Relaxed structures: Imma Zn2SnO4(010) [spinel (110)] on I-42d SiO2(100)

2 cells of Zn2SnO4(010) on 3 of SiO2(100), with [001] along [011]; the film is strained by +4.3% and −1.0% in the plane and −0.9% along its normal. The learned potential PET-MAD placed the film on the substrate, for up to three pairs of terminations. DFT then relaxed up to 6 Å on each side of the interface, with the rest of the substrate held and the rest of the film rigid, and the same atoms of each slab alone.

The strained slab of Imma Zn2SnO4(010) [spinel (110)] alone (128 O, 32 Sn and 64 Zn atoms), relaxed in r2SCAN+rVV10:
224
Lattice="4.8856 7.2981 0 -9.7713 7.2981 0 0 0 38.4" pbc="T T F"
O 1.198 2.378 7.641
O -1.201 4.168 7.623
O -3.688 6.027 7.64
O 3.935 6.451 7.64
O -6.087 7.817 7.623
O 1.448 8.309 7.624
O -0.951 10.1 7.64
O -3.438 11.958 7.624
Zn 0.124 0.765 7.919
Zn -2.32 2.59 7.873
Zn -4.762 4.414 7.919
Zn -7.205 6.239 7.873
Zn -1.849 5.893 8.068
Zn 2.097 6.584 8.067
Zn -6.735 9.542 8.067
Zn -2.789 10.233 8.067
Sn 0.172 3.522 8.963
Sn -4.714 7.171 8.963
Sn 0.074 8.956 8.963
Sn -4.811 12.605 8.963
O -1.014 1.813 9.162
O -3.625 3.366 9.162
O 1.28 5.236 9.151
O -5.9 5.462 9.162
O -8.51 7.015 9.162
O -1.034 7.242 9.151
O -3.606 8.885 9.151
O -5.92 10.891 9.151
O 1.306 2.716 10.61
O -0.974 4.387 10.598
O 3.826 6.115 10.609
O -3.58 6.364 10.61
O -5.859 8.036 10.598
O 1.22 8.092 10.598
O -1.06 9.764 10.61
O -3.665 11.741 10.598
Zn -2.987 4.378 10.719
Zn 2.566 4.416 10.659
Zn 0.123 6.239 10.664
Zn -7.872 8.027 10.719
Zn -2.32 8.064 10.659
Zn 3.233 8.101 10.719
Zn -4.763 9.888 10.664
Zn -1.653 11.749 10.719
Sn 0.123 3.506 12.138
O 1.264 5.216 12.062
Sn -4.763 7.155 12.138
O -1.018 7.264 12.062
O -3.622 8.865 12.062
Sn 0.123 8.973 12.138
O -5.904 10.913 12.062
Sn -4.762 12.623 12.138
O -1.013 1.8 12.281
O -3.628 3.382 12.281
O -5.898 5.449 12.281
O -8.514 7.031 12.281
Zn 0.121 0.766 13.694
Zn -2.321 2.593 13.694
O 1.263 2.664 13.694
O -1.029 4.338 13.693
Zn -4.764 4.415 13.694
Zn -7.206 6.242 13.694
Zn 1.846 6.156 13.694
O 3.87 6.168 13.694
O -3.622 6.313 13.694
Zn -1.6 6.325 13.694
O -5.915 7.987 13.693
O 1.274 8.141 13.693
Zn -3.039 9.805 13.694
O -1.016 9.817 13.694
Zn -6.486 9.974 13.694
O -3.612 11.79 13.693
O -1.016 1.794 15.132
O -3.624 3.389 15.132
O -5.902 5.443 15.132
O -8.509 7.038 15.132
Sn 0.123 3.503 15.238
Sn -4.762 7.152 15.238
Sn 0.124 8.977 15.239
Sn -4.762 12.626 15.239
O 1.261 5.214 15.344
O -1.017 7.268 15.345
O -3.624 8.863 15.344
O -5.902 10.917 15.345
O 1.274 2.668 16.782
Zn -3.039 4.331 16.783
O -1.016 4.343 16.783
Zn 2.565 4.417 16.783
Zn 0.121 6.24 16.783
O 3.857 6.162 16.782
O -3.612 6.317 16.782
Zn -7.925 7.98 16.783
O -5.901 7.992 16.783
Zn -2.321 8.066 16.783
O 1.263 8.137 16.783
Zn 3.285 8.15 16.783
O -1.029 9.812 16.782
Zn -4.764 9.889 16.783
O -3.622 11.786 16.783
Zn -1.6 11.799 16.783
O 1.262 5.213 18.221
O -1.016 7.268 18.221
O -3.624 8.863 18.221
O -5.902 10.917 18.221
Sn 0.124 3.503 18.328
Sn -4.762 7.152 18.328
Sn 0.123 8.977 18.327
Sn -4.762 12.626 18.327
O -1.017 1.794 18.434
O -3.624 3.389 18.433
O -5.902 5.443 18.434
O -8.51 7.038 18.433
Zn 0.121 0.766 19.872
Zn -2.321 2.593 19.872
O 1.263 2.664 19.872
O -1.029 4.338 19.872
Zn -4.764 4.415 19.872
Zn -7.206 6.242 19.872
Zn 1.846 6.156 19.872
O 3.87 6.168 19.872
O -3.622 6.313 19.872
Zn -1.6 6.325 19.872
O -5.915 7.987 19.872
O 1.274 8.141 19.872
Zn -3.039 9.805 19.872
O -1.016 9.817 19.872
Zn -6.486 9.974 19.872
O -3.612 11.79 19.872
O -1.016 1.794 21.31
O -3.624 3.389 21.31
O -5.902 5.443 21.31
O -8.509 7.038 21.31
Sn 0.123 3.503 21.416
Sn -4.762 7.152 21.416
Sn 0.124 8.977 21.417
Sn -4.762 12.626 21.417
O 1.261 5.214 21.522
O -1.017 7.268 21.523
O -3.624 8.863 21.522
O -5.902 10.917 21.523
O 1.274 2.668 22.961
Zn -3.039 4.331 22.961
O -1.016 4.343 22.961
Zn 2.565 4.417 22.961
Zn 0.121 6.24 22.961
O 3.857 6.162 22.96
O -3.612 6.317 22.961
Zn -7.925 7.98 22.961
O -5.901 7.992 22.961
Zn -2.321 8.066 22.961
O 1.263 8.137 22.961
Zn 3.285 8.15 22.961
O -1.029 9.812 22.96
Zn -4.764 9.889 22.961
O -3.622 11.786 22.961
Zn -1.6 11.799 22.961
O 1.262 5.213 24.399
O -1.016 7.268 24.399
O -3.624 8.863 24.399
O -5.902 10.917 24.399
Sn 0.124 3.503 24.506
Sn -4.762 7.152 24.506
Sn 0.123 8.977 24.505
Sn -4.762 12.626 24.505
O -1.017 1.794 24.612
O -3.624 3.389 24.611
O -5.902 5.443 24.612
O -8.51 7.038 24.611
Zn 0.124 0.767 26.04
O 1.291 2.687 26.037
Zn -4.762 4.416 26.04
O -1.011 4.359 26.041
O 3.842 6.145 26.037
O -3.594 6.336 26.037
O -5.897 8.009 26.041
O 1.258 8.12 26.04
O -1.043 9.794 26.037
O -3.628 11.769 26.04
Zn -2.319 2.592 26.059
Zn 1.827 6.131 26.079
Zn -7.205 6.241 26.059
Zn -1.58 6.348 26.079
Zn -3.059 9.78 26.079
Zn -6.466 9.997 26.079
O -0.975 1.835 27.449
O -3.663 3.345 27.449
O -5.861 5.484 27.449
O -8.549 6.994 27.449
Sn 0.171 3.553 27.563
Sn -4.715 7.202 27.563
Sn 0.077 8.925 27.563
Sn -4.809 12.574 27.563
O 1.288 5.248 27.791
O -1.043 7.232 27.791
O -3.598 8.897 27.791
O -5.929 10.881 27.791
O 1.274 2.628 29.111
Zn -3.087 4.322 29.07
O -1.091 4.346 29.063
O 3.859 6.201 29.111
O -3.611 6.277 29.111
Zn -7.973 7.971 29.07
O -5.977 7.995 29.063
O 1.34 8.131 29.061
Zn 3.336 8.154 29.07
O -1.026 9.85 29.111
O -3.545 11.78 29.061
Zn -1.55 11.803 29.07
Zn 0.125 6.238 29.299
Zn -4.761 9.887 29.299
Zn 2.567 4.413 29.353
Zn -2.318 8.062 29.353
Sn -0.088 3.306 30.542
Sn -4.973 6.955 30.542
Sn 0.337 9.169 30.54
Sn -4.549 12.818 30.54
O 1.035 4.903 30.683
O -0.785 7.571 30.68
O -3.851 8.552 30.683
O -5.671 11.22 30.68
O -1.094 1.708 30.78
O -3.546 3.473 30.779
O -5.98 5.357 30.78
O -8.432 7.122 30.779
